Relaxed structures from a DFT study of one triplet O2 molecule in organosilicate glass (SiCOH) with two methyl groups to three Si (modelled as Si27C18O45H54)

They can include metastable forms, forms that only their symmetry keeps from distorting, and reference structures, such as a clean host or a free molecule. Many lattices were held, and may come from another functional. Learned potentials proposed many of the starting structures, and made any amorphous part.

A cell of the film with one added O2 (18 C, 54 H, 47 O and 27 Si atoms, net moment 2 μB), relaxed in r2SCAN+rVV10:
146
Lattice="12.0639 -0.3809 0.3076 -0.384 12.4813 -0.1706 0.303 -0.1637 11.7878" pbc="T T T"
Si 1.27 8.849 -0.002
C 5.73 11.446 0.115
Si 3.984 2.35 0.198
O 10.777 5.663 0.243
C 11.696 2.962 0.315
H 6.615 10.862 0.392
H 0.25 2.637 0.577
Si 7.396 5.247 0.736
O 8.919 9.049 0.745
O 3.008 1.179 0.768
O 11.514 11.82 0.762
O 0.267 9.728 0.936
O 2.152 7.892 0.969
H 5.045 11.425 0.969
O 8.146 3.839 1.103
O 7.393 1.272 1.19
Si 11.539 4.574 1.186
O 0.953 5.54 1.19
O 8.227 6.544 1.194
O 4.396 3.249 1.497
O 3.502 5.728 1.525
O 6.035 5.302 1.606
Si 0.088 11.206 1.566
Si 2.11 6.491 1.761
Si 8.651 7.934 1.911
Si 8.015 2.495 2
O 1.55 11.746 2.006
Si 4.624 4.728 2.09
Si 2.694 0.697 2.297
H 10.991 7.393 2.345
O 9.507 2.114 2.538
O 10.764 4.421 2.614
O 7.397 8.529 2.783
O 1.681 1.793 2.955
C 10.123 7.645 2.959
H 4.277 11.991 3.039
H 4.968 1.258 3.091
O 11.184 10.785 3.158
C 4.212 0.502 3.324
O 7.105 2.775 3.324
O 1.891 6.752 3.336
Si 10.295 3.162 3.517
H 10.382 8.534 3.534
O 4.591 4.682 3.715
H 9.953 6.816 3.652
O 11.54 2.457 4.219
O 5.834 6.94 4.197
Si 6.779 8.254 4.244
H 9.305 0.223 4.277
Si 0.785 1.968 4.305
H 3.952 0.621 4.38
O 3.255 8.785 4.382
Si 2.018 7.746 4.588
H 8.498 11.071 4.647
O 9.216 3.62 4.654
O 5.811 9.477 4.716
Si 10.922 11.385 4.652
O 0.289 0.503 4.805
Si 7.611 3.309 4.789
Si 5.491 5.487 4.801
O 0.652 8.566 4.77
C 9.175 11.916 4.821
O 6.867 4.711 5.111
H 2.11 3.784 5.281
O 11.736 5.234 5.326
O 7.991 8.043 5.279
Si 4.352 9.374 5.446
C 1.746 2.81 5.627
H 2.867 11.312 5.637
O 11.239 10.243 5.747
H 2.616 2.212 5.917
O 2.327 6.872 5.933
H 4.553 11.796 5.891
H 9.39 -0.207 6.013
H 7.668 1.149 6.011
H 6.082 1.934 6.047
C 7.163 2.112 6.109
C 3.815 11.016 6.098
O 4.667 5.647 6.184
Si 11.717 8.774 6.217
O 10.44 7.768 6.284
O 11.446 4.675 6.375
H 1.133 2.972 6.519
Si 8.859 7.882 6.639
O 4.438 8.262 6.66
Si 3.703 6.803 6.82
H 7.365 2.522 7.104
H 8.685 5.488 7.074
H 3.672 10.97 7.181
H 6.211 10.738 7.322
C 0.511 9.305 7.531
O 8.691 9.256 7.481
H 1.312 10.05 7.454
C 8.349 6.397 7.584
H 7.263 6.331 7.708
H 0.961 8.361 7.85
H 9.407 2.07 8.012
H 11.915 6.092 8.39
C 6.302 10.45 8.375
H 5.688 9.558 8.526
H 0.491 -0.111 8.648
H 11.029 1.704 8.614
C 3.365 6.405 8.575
H 8.81 6.434 8.575
H 11.89 9.255 8.627
H 2.964 5.39 8.66
Si 8.086 10.151 8.674
O 8.898 11.57 8.65
C 9.986 1.852 8.915
H 10.845 4.85 9.032
H 2.642 7.093 9.023
H 5.899 11.271 8.972
H 0.51 5.174 9.088
H 4.287 6.448 9.166
C 11.719 5.466 9.264
H 9.945 2.731 9.567
H 1.407 12.014 9.632
C 0.832 0.041 9.679
Si 9.339 0.383 9.812
H 1.006 1.112 9.83
H 2.209 10.006 9.826
H 3.081 2.584 9.882
O 8.361 9.38 10.092
H 4.222 3.888 10.243
H 8.326 4.992 10.168
O 7.845 0.664 10.377
H 6.761 4.221 10.433
H 6.891 5.998 10.386
O 10.173 7.479 10.503
H 3.599 9.152 10.509
C 3.488 3.207 10.685
C 7.383 5.079 10.716
O 10.837 10.012 10.734
H 0.401 3.322 10.814
Si 11.429 6.473 10.77
O 0.68 7.739 10.813
C 2.699 9.721 10.762
Si 9.646 8.939 10.978
Si 11.251 11.564 11.03
O 10.298 0.01 11.082
H 2.681 3.812 11.109
H 5.542 10.775 11.07
H 3.012 10.63 11.287
O 5.622 1.496 11.375
Si 6.894 0.533 11.688
H 11.025 2.328 11.949

A cell of the film with one added O2 (18 C, 54 H, 47 O and 27 Si atoms, net moment 2 μB), relaxed in r2SCAN+rVV10:
146
Lattice="12.0639 -0.3809 0.3076 -0.384 12.4813 -0.1706 0.303 -0.1637 11.7878" pbc="T T T"
Si 1.326 8.982 -0.081
H 10.977 2.501 0.321
C 11.945 3.008 0.333
H 4.885 11.081 0.329
Si 6.701 0.623 0.423
O 5.46 1.665 0.384
Si 3.955 2.268 0.376
H 6.61 10.679 0.442
H 0.581 2.745 0.57
O 8.912 8.954 0.642
Si 7.479 5.081 0.658
O 11.662 11.842 0.66
O 2.304 8.072 0.843
C 5.843 11.399 0.751
O 2.914 1.145 0.924
O 0.281 9.737 0.924
O 1.271 5.647 0.987
O 8.365 3.778 1.107
Si 11.835 4.675 1.099
O 8.165 6.46 1.127
O 6.061 4.955 1.423
O 7.809 1.179 1.48
O 3.882 3.482 1.452
Si 0.059 11.217 1.541
O 3.755 6.1 1.703
Si 2.264 6.702 1.693
Si 8.604 7.863 1.817
H 5.769 11.327 1.841
Si 8.322 2.536 2.148
Si 4.607 4.78 2.059
O 1.457 11.738 2.18
H 10.941 7.363 2.35
Si 2.56 0.714 2.459
O 11.12 4.64 2.561
O 7.335 8.485 2.65
O 9.83 2.336 2.738
C 10.044 7.62 2.918
O 10.995 10.816 2.992
O 1.491 1.775 3.086
H 4.791 1.428 3.212
O 1.77 6.971 3.207
H 4.201 12.157 3.24
O 7.367 2.888 3.421
C 4.081 0.643 3.498
H 10.26 8.541 3.462
Si 10.548 3.542 3.589
H 9.866 6.822 3.644
O 4.703 4.59 3.671
H 8.804 -0.043 4.033
H 8.257 10.691 4.036
O 5.854 6.877 4.111
Si 6.709 8.251 4.115
Si 0.576 1.996 4.418
O 3.066 8.973 4.373
Si 10.55 11.4 4.448
O 11.726 2.941 4.496
O 9.376 4.199 4.521
Si 1.872 7.874 4.531
O 5.684 9.456 4.5
C 8.725 11.58 4.47
H 3.843 0.806 4.553
Si 7.896 3.543 4.825
Si 5.503 5.454 4.782
O 0.461 8.6 4.762
O 11.663 0.338 4.918
O 6.855 4.708 5.25
O 7.904 8.144 5.184
Si 4.293 9.433 5.352
H 8.34 11.702 5.487
O 11.077 10.37 5.585
H 3.037 11.505 5.634
H 2.315 3.083 5.76
O 2.249 6.947 5.824
C 1.597 2.273 5.925
H 4.748 11.785 5.994
H 7.163 1.589 6.115
H 8.932 1.696 6.074
O 4.572 5.668 6.084
C 3.925 11.075 6.107
H 2.152 1.377 6.221
C 8.01 2.281 6.153
Si 11.56 8.939 6.163
O 10.262 7.983 6.375
O 4.409 8.283 6.524
Si 8.661 8.106 6.617
Si 3.63 6.848 6.701
H 0.955 2.557 6.766
O 4.786 2.729 7.098
H 7.998 2.772 7.128
H 8.418 5.742 7.192
H 3.717 10.956 7.175
O 8.359 9.536 7.335
H 1.215 10.316 7.277
C 0.426 9.57 7.426
C 8.106 6.689 7.641
H 7.016 6.662 7.75
O 5.527 3.395 7.809
H 0.901 8.641 7.76
H 0.026 6.494 7.95
H 5.781 11.254 8.209
C 3.333 6.476 8.471
H 5.598 9.519 8.515
H 11.845 9.541 8.544
H 2.961 5.454 8.593
H 8.552 6.764 8.637
H 10.532 1.881 8.656
Si 7.936 10.234 8.731
H 8.882 2.501 8.838
C 6.112 10.428 8.844
O 8.694 11.685 8.774
H 12.224 -0.329 8.859
H 10.956 4.934 8.918
H 2.614 7.158 8.934
H 0.617 5.172 8.969
H 4.276 6.551 9.025
C 11.864 5.507 9.14
H 1.224 12.15 9.33
C 9.699 1.998 9.357
C 0.631 0.158 9.536
H 0.804 1.223 9.721
H 3.812 1.861 9.753
H 2.11 10.245 9.783
H 5.806 10.652 9.868
O 8.447 9.304 9.972
Si 9.159 0.389 10.065
H 4.475 3.456 10.142
H 8.511 4.934 10.104
H 10.025 2.653 10.172
H 7.092 3.901 10.337
H 6.913 5.67 10.275
O 10.291 7.466 10.411
H 3.584 9.505 10.416
C 3.788 2.675 10.484
H 2.78 3.098 10.499
C 7.552 4.853 10.626
O 7.683 0.515 10.732
Si 11.593 6.516 10.655
O 0.805 7.843 10.697
C 2.641 9.984 10.703
O 10.872 10.01 10.723
H 0.531 3.314 10.777
Si 9.706 8.897 10.898
Si 11.231 11.578 11.004
O 10.219 -0.066 11.223
H 2.876 10.908 11.242
O 11.307 5.539 11.929

A cell of the film with one added O2 (18 C, 54 H, 47 O and 27 Si atoms, net moment 2 μB), relaxed in r2SCAN+rVV10:
146
Lattice="12.0639 -0.3809 0.3076 -0.384 12.4813 -0.1706 0.303 -0.1637 11.7878" pbc="T T T"
Si 1.324 8.981 -0.074
H 10.973 2.501 0.311
C 11.944 3.001 0.332
H 4.881 11.087 0.335
Si 6.7 0.628 0.42
O 5.457 1.669 0.381
Si 3.954 2.276 0.367
H 6.606 10.683 0.438
H 0.571 2.733 0.576
O 8.902 8.962 0.641
Si 7.48 5.084 0.657
O 11.656 11.846 0.664
C 5.843 11.405 0.75
O 2.909 1.157 0.915
O 2.296 8.069 0.856
O 0.281 9.743 0.926
O 1.279 5.636 0.981
O 8.367 3.783 1.109
Si 11.839 4.669 1.098
O 8.166 6.464 1.124
O 3.88 3.492 1.441
O 6.061 4.96 1.419
O 7.809 1.183 1.475
Si 0.062 11.223 1.543
O 3.755 6.106 1.716
Si 2.26 6.696 1.698
Si 8.599 7.868 1.815
H 5.776 11.333 1.841
Si 8.322 2.538 2.147
Si 4.608 4.783 2.058
O 1.463 11.747 2.175
H 10.935 7.366 2.346
Si 2.557 0.728 2.451
O 11.128 4.637 2.562
O 7.326 8.483 2.648
O 9.83 2.337 2.738
C 10.04 7.627 2.915
O 11.004 10.82 3
O 1.48 1.783 3.077
H 4.771 1.477 3.216
O 1.753 6.951 3.211
H 4.219 12.2 3.223
O 7.366 2.889 3.419
C 4.079 0.674 3.492
H 10.258 8.549 3.455
Si 10.548 3.543 3.589
H 9.86 6.831 3.642
O 4.707 4.579 3.668
H 8.812 -0.057 4.031
O 5.856 6.865 4.11
Si 6.702 8.244 4.112
H 8.268 10.681 4.068
Si 0.579 2 4.419
O 3.053 8.95 4.374
H 3.836 0.819 4.548
O 11.718 2.938 4.505
O 9.373 4.206 4.514
Si 1.86 7.852 4.537
O 5.671 9.444 4.496
Si 10.562 11.399 4.459
C 8.736 11.578 4.483
Si 7.899 3.541 4.824
Si 5.502 5.444 4.782
O 0.449 8.578 4.773
O 11.677 0.336 4.933
O 7.899 8.144 5.181
O 6.853 4.698 5.256
Si 4.28 9.419 5.348
H 8.355 11.719 5.498
O 11.089 10.365 5.593
H 3.029 11.496 5.611
H 2.336 3.091 5.735
O 2.242 6.927 5.83
C 1.615 2.286 5.914
H 8.953 1.693 6.049
H 4.74 11.771 5.977
H 7.185 1.581 6.117
C 8.031 2.275 6.145
O 4.569 5.657 6.082
C 3.912 11.066 6.092
H 2.168 1.39 6.213
Si 11.555 8.93 6.173
O 10.25 7.986 6.386
O 4.399 8.273 6.524
Si 8.647 8.111 6.618
Si 3.627 6.835 6.702
H 0.982 2.582 6.759
O 4.831 2.741 7.11
H 8.035 2.762 7.121
H 8.397 5.75 7.206
H 3.699 10.957 7.159
O 8.343 9.545 7.328
H 1.225 10.287 7.28
C 0.424 9.555 7.435
C 8.083 6.7 7.647
H 6.992 6.676 7.748
O 5.573 3.393 7.833
H 0.883 8.622 7.777
H 0.015 6.499 7.95
H 5.772 11.251 8.208
C 3.339 6.463 8.474
H 5.591 9.518 8.529
H 11.848 9.544 8.549
H 10.509 1.881 8.626
H 2.98 5.437 8.599
H 8.523 6.781 8.645
Si 7.93 10.238 8.73
C 6.107 10.43 8.85
O 8.691 11.687 8.773
H 12.229 -0.336 8.862
H 8.868 2.511 8.855
H 10.951 4.937 8.923
H 2.614 7.139 8.938
H 0.614 5.177 8.964
H 4.284 6.55 9.023
C 11.859 5.511 9.141
C 9.695 2 9.349
H 1.226 12.146 9.337
C 0.633 0.154 9.539
H 0.806 1.221 9.72
H 3.8 1.861 9.749
H 2.118 10.235 9.786
H 5.802 10.663 9.872
O 8.447 9.303 9.965
Si 9.158 0.393 10.062
H 4.496 3.445 10.124
H 8.514 4.941 10.105
H 10.046 2.649 10.159
H 7.108 3.891 10.34
H 6.907 5.656 10.272
O 10.288 7.466 10.422
H 3.589 9.497 10.428
C 3.794 2.682 10.473
H 2.795 3.125 10.487
C 7.556 4.849 10.625
O 7.681 0.521 10.73
Si 11.591 6.517 10.659
O 0.803 7.844 10.702
C 2.646 9.977 10.709
O 10.868 10.012 10.726
H 0.541 3.304 10.78
Si 9.702 8.899 10.899
Si 11.229 11.581 11.007
O 10.218 -0.061 11.22
H 2.878 10.904 11.246
O 11.31 5.534 11.931

A cell of the film (18 C, 54 H, 45 O and 27 Si atoms), relaxed in r2SCAN+rVV10:
144
Lattice="12.0639 -0.3809 0.3076 -0.384 12.4813 -0.1706 0.303 -0.1637 11.7878" pbc="T T T"
H 4.941 11.082 0.231
Si 6.748 0.632 0.324
O 5.488 1.649 0.291
Si 3.977 2.233 0.289
H 10.935 2.484 0.265
C 11.907 2.979 0.332
H 6.667 10.678 0.286
H 0.509 2.7 0.591
Si 7.501 5.058 0.64
O 8.887 8.954 0.592
C 5.912 11.394 0.628
O 11.647 11.809 0.62
O 2.948 1.09 0.821
O 2.276 8.035 0.837
O 0.253 9.7 0.881
O 1.231 5.611 0.982
Si 11.791 4.64 1.114
O 8.109 6.474 1.107
O 8.409 3.797 1.154
O 6.058 4.893 1.348
O 7.833 1.186 1.403
O 3.886 3.423 1.392
Si 0.06 11.185 1.495
O 3.743 6.041 1.597
Si 2.257 6.65 1.661
H 5.871 11.306 1.718
Si 8.567 7.88 1.779
Si 4.601 4.735 1.983
Si 8.349 2.507 2.136
O 1.481 11.691 2.092
H 10.897 7.355 2.31
Si 2.607 0.656 2.36
O 11.093 4.595 2.588
O 7.306 8.53 2.605
O 9.854 2.27 2.721
C 10.004 7.621 2.88
O 1.563 1.73 3.007
O 11.022 10.803 2.973
H 4.858 1.326 3.105
H 4.244 12.055 3.099
O 1.826 6.892 3.197
C 4.139 0.546 3.38
O 7.393 2.812 3.42
H 10.231 8.537 3.426
Si 10.57 3.454 3.602
O 4.695 4.584 3.601
H 9.818 6.822 3.603
O 5.75 6.929 4.002
H 8.918 0.013 4.081
Si 6.651 8.277 4.053
H 8.29 10.765 4.172
H 3.91 0.69 4.439
Si 0.693 1.951 4.369
O 3.025 8.952 4.37
O 11.789 2.857 4.454
Si 1.878 7.804 4.517
O 5.643 9.49 4.46
Si 10.638 11.374 4.452
C 8.826 11.647 4.538
O 9.413 4.04 4.596
Si 5.501 5.486 4.678
O 0.434 8.468 4.737
Si 7.864 3.533 4.813
O 11.839 0.261 4.936
O 6.92 4.825 5.058
O 7.828 8.11 5.136
Si 4.262 9.426 5.33
H 2.471 3.099 5.608
O 11.128 10.292 5.554
H 2.982 11.481 5.624
H 8.503 11.828 5.567
C 1.762 2.293 5.828
O 2.28 6.889 5.81
O 4.627 5.649 6.03
H 4.692 11.773 5.991
H 2.33 1.409 6.137
H 6.727 1.834 6.124
Si 11.541 8.838 6.126
C 3.872 11.057 6.098
C 7.667 2.386 6.235
H 8.48 1.658 6.308
O 10.206 7.928 6.298
O 4.422 8.264 6.487
Si 8.609 8.072 6.556
H 1.148 2.605 6.679
Si 3.674 6.812 6.667
H 7.611 2.949 7.171
H 8.368 5.719 7.175
H 3.662 10.933 7.165
O 8.339 9.511 7.269
H 1.21 10.149 7.257
C 0.39 9.436 7.404
C 8.049 6.673 7.603
H 6.957 6.648 7.701
H 0.823 8.495 7.755
H 5.797 11.234 8.117
H 12.057 6.028 8.269
C 3.389 6.438 8.438
H 0.232 -0.023 8.505
H 9.062 2.391 8.547
H 11.814 9.446 8.508
H 5.59 9.515 8.49
H 10.72 1.778 8.63
H 3.03 5.412 8.564
H 8.486 6.767 8.601
Si 7.937 10.21 8.669
O 8.713 11.651 8.703
C 6.117 10.429 8.786
H 10.948 4.835 8.946
H 2.658 7.113 8.893
H 0.611 5.117 9.001
H 4.327 6.531 8.997
C 9.804 1.94 9.207
C 11.842 5.431 9.161
H 1.27 12.074 9.32
C 0.682 0.092 9.498
H 0.862 1.158 9.672
H 3.78 1.817 9.684
H 2.119 10.15 9.732
H 5.811 10.696 9.799
O 8.449 9.274 9.906
Si 9.207 0.377 9.967
H 10.028 2.659 10.004
H 4.556 3.373 10.023
H 8.616 4.915 10.111
H 6.972 5.553 10.213
H 7.255 3.8 10.319
C 3.821 2.65 10.394
H 2.842 3.139 10.409
O 10.274 7.427 10.395
H 3.582 9.427 10.41
O 7.738 0.567 10.638
C 7.647 4.784 10.602
Si 11.563 6.465 10.659
O 0.787 7.781 10.684
C 2.634 9.913 10.667
O 10.87 9.976 10.673
H 0.546 3.295 10.796
Si 9.696 8.871 10.852
Si 11.246 11.541 10.951
O 10.247 -0.081 11.14
H 2.861 10.85 11.188
Si 1.608 8.768 11.683
O 11.261 5.511 11.95
